Relaxed surfaces of Lu3BiMo2O12 (P2/c)

Miller indices refer to the conventional cell with roughly a = 7.6 Å, b = 5.3 Å, c = 11.3 Å, beta = 104.9°. A slab's termination, or an adsorbate's site, needn't be the most stable one. Unless it was free, the lattice is the bulk crystal's, which may come from another functional.

A (100) slab (4 Bi, 12 Lu, 8 Mo and 48 O atoms), relaxed in r2SCAN+U:
72
Lattice="5.3086 0 0 0 11.3288 0 0 0 30.0677" pbc="T T F"
O 3.012 3.607 7.506
O 1.793 9.713 7.814
Bi 1.132 1.447 7.98
O 4.864 5.361 8.422
O 0.075 11.214 8.839
Mo 3.848 4.031 8.941
O 4.964 2.497 9.119
O 5.097 8.161 9.274
Mo 1.114 9.425 9.355
O 2.323 1.844 9.629
O 2.21 7.896 9.84
O 2.492 4.641 10.02
Lu 0.85 6.231 10.022
Lu 3.948 0.49 10.349
O 2.342 10.338 10.537
O 5.137 4.443 10.915
O 5.13 10.04 11.048
Lu 1.323 2.939 11.348
Lu 3.724 8.439 11.261
O 5.257 1.34 11.785
O 5.3 6.989 11.831
O 2.593 6.663 12.339
O 2.688 1.071 12.364
Lu 1.086 10.775 12.63
Lu 4.234 5.182 12.749
O 2.759 3.548 12.874
O 2.488 9.086 12.953
O 5.295 3.197 13.435
Mo 1.295 7.468 13.441
Mo 4.02 1.794 13.471
O 0.032 8.832 13.514
O 4.68 0.199 13.978
O 0.68 5.809 14.009
O 3.399 5.453 14.93
Bi 1.661 3.879 14.978
O 1.888 11.054 14.95
O 3.421 2.191 15.117
O 1.91 7.792 15.138
Bi 3.647 9.367 15.09
O 0.629 1.718 16.09
O 4.629 7.437 16.059
Mo 1.288 0.123 16.596
O 5.277 4.414 16.554
Mo 4.013 5.778 16.626
O 0.014 10.049 16.633
O 2.821 4.159 17.114
O 2.549 9.697 17.194
Lu 1.075 8.064 17.319
Lu 4.223 2.471 17.437
O 2.62 0.846 17.704
O 2.715 6.582 17.729
O 0.009 6.256 18.237
O 0.052 0.577 18.283
Lu 3.985 10.307 18.72
Lu 1.584 4.806 18.807
O 0.179 3.206 19.02
O 0.171 8.803 19.153
O 2.966 2.908 19.531
Lu 1.361 1.427 19.719
Lu 4.458 7.014 20.046
O 2.817 8.604 20.048
O 3.099 5.35 20.228
O 2.985 0.073 20.439
Mo 4.195 3.82 20.713
O 0.211 5.084 20.794
O 0.345 10.748 20.949
Mo 1.46 9.214 21.127
O 5.234 2.032 21.228
O 0.445 7.884 21.646
Bi 4.177 0.47 22.088
O 3.516 3.533 22.253
O 2.296 9.638 22.562

A (013) slab (8 Bi, 24 Lu, 16 Mo and 96 O atoms), relaxed in r2SCAN+U:
144
Lattice="7.6006 0 0 -2.857 19.3343 0 0 0 27.2633" pbc="T T F"
O 4.779 3.919 7.293
O 0.686 8.389 7.954
O -0.301 11.045 8.041
O 1.514 1.739 8.139
O 3.679 12.119 8.176
O 4.765 14.67 8.256
O -0.429 18.049 8.277
O 4.204 0.721 8.441
O 3.562 17.729 8.355
O -0.636 4.919 8.479
O 5.251 8.399 8.582
O 2.019 14.106 8.838
Mo 2.515 0.429 8.869
Mo 5.195 4.014 8.916
O 2.744 9.703 8.9
Mo 0.867 9.938 8.887
Lu 1.103 3.787 9.027
Bi 3.389 7.464 8.989
Lu 4.954 10.522 8.986
Lu -0.678 7 9.129
Mo 3.737 13.579 9.169
Lu -2.163 16.808 9.239
Bi 2.008 16.633 9.293
Lu 6.302 0.308 9.398
O 6.272 2.567 9.371
Lu -0.039 13.179 9.359
O 3.422 3.628 9.515
O 4.91 5.864 9.573
O 5.591 12.498 9.827
O -0.659 15.223 9.846
O -2.152 18.976 9.787
O 1.353 5.959 9.96
O 1.193 11.523 10.052
O -0.135 9.171 10.181
O 3.711 15.831 10.295
O 2.705 0.911 10.641
O 2.118 18.434 10.645
O 0.865 3.637 11.038
O 3.651 7.778 11.096
O 4.784 10.229 11.08
O 3.438 13.257 11.088
O -0.664 6.68 11.275
O -1.469 16.928 11.434
O 5.248 3.982 11.577
O -0.013 13.435 11.567
O 1.296 15.766 11.604
O 6.768 0.563 11.663
Bi 3.275 2.989 11.779
Mo 1.03 5.666 11.842
Mo -0.447 15.418 11.822
Lu 4.908 6.113 11.936
Lu -1.583 19.085 11.904
O 2.034 9.602 11.998
Lu 5.502 12.27 12.047
O 2.782 5.24 12.1
Lu 6.876 2.716 12.215
Bi 1.678 12.077 12.175
Lu -0.132 8.732 12.3
Mo 3.759 9.317 12.385
Lu 3.467 15.31 12.379
O -2.111 14.454 12.546
Mo 2.299 18.946 12.487
O -0.497 10.866 12.731
O 0.563 18.558 12.675
O 4.801 1.518 12.767
O 1.247 7.122 12.898
O 5.415 8.209 12.868
O 3.34 17.474 12.893
O 1.323 1.708 13.082
O -0.002 4.751 13.098
O 3.923 11.131 13.168
O 2.201 14.028 13.633
O -0.314 15.894 13.631
O -2.037 18.792 14.095
O 4.745 5.838 14.165
O 3.42 8.881 14.181
O 6.929 2.38 14.395
O 3.496 3.467 14.365
O -1.453 12.449 14.37
O -0.058 9.071 14.496
O 2.384 19.057 14.532
O 1.324 11.364 14.588
O 3.998 15.469 14.717
Mo -0.413 10.976 14.776
Mo 0.985 1.272 14.878
Lu -1.581 14.612 14.885
Lu 4.876 1.857 14.964
Lu 5.469 7.873 15.049
Bi 0.209 17.846 15.088
O 1.962 5.349 15.164
Lu 3.985 17.653 15.217
O 2.71 0.987 15.265
Lu -0.164 4.476 15.327
Mo 3.714 4.922 15.421
Lu 3.47 10.837 15.359
Mo 2.334 14.505 15.442
Bi 1.469 7.6 15.484
O 5.576 10.026 15.6
O -0.504 6.607 15.686
O 0.591 14.157 15.659
O 1.9 16.487 15.696
O 3.356 12.995 15.829
O 5.408 3.909 15.988
O -0.04 0.359 16.184
O 1.092 2.81 16.167
O 3.879 6.952 16.226
O -1.551 16.666 16.175
O 2.039 9.677 16.622
O -0.231 11.489 16.618
O -1.824 14.092 16.969
O 4.879 1.418 17.083
O 0.694 18.4 17.212
O 3.391 4.63 17.304
O 2.546 14.7 17.417
O 3.897 17.425 17.437
O 4.039 10.947 17.476
O -0.166 4.725 17.691
O 1.322 6.96 17.749
O 6.072 8.022 17.892
Lu 6.042 10.281 17.865
Lu 1.926 16.744 17.904
Lu 4.05 13.115 18.025
Bi -0.121 13.29 17.971
Lu 5.422 3.588 18.134
Mo -1.85 16.344 18.094
Lu 3.641 6.801 18.236
Lu 7.39 0.067 18.277
Bi 1.355 3.125 18.274
Mo -0.452 6.575 18.348
Mo 3.876 0.651 18.377
O 1.999 0.886 18.363
Mo 2.228 10.16 18.395
O -0.132 15.817 18.425
O 7.093 2.189 18.681
O 5.38 5.669 18.785
O 0.54 9.868 18.822
O -1.675 12.194 18.908
O 2.315 11.874 18.987
O 4.723 15.253 19.008
O 3.23 8.85 19.124
O -1.792 17.804 19.087
O 2.188 18.878 19.222
O 4.058 2.2 19.309
O -0.035 6.67 19.97
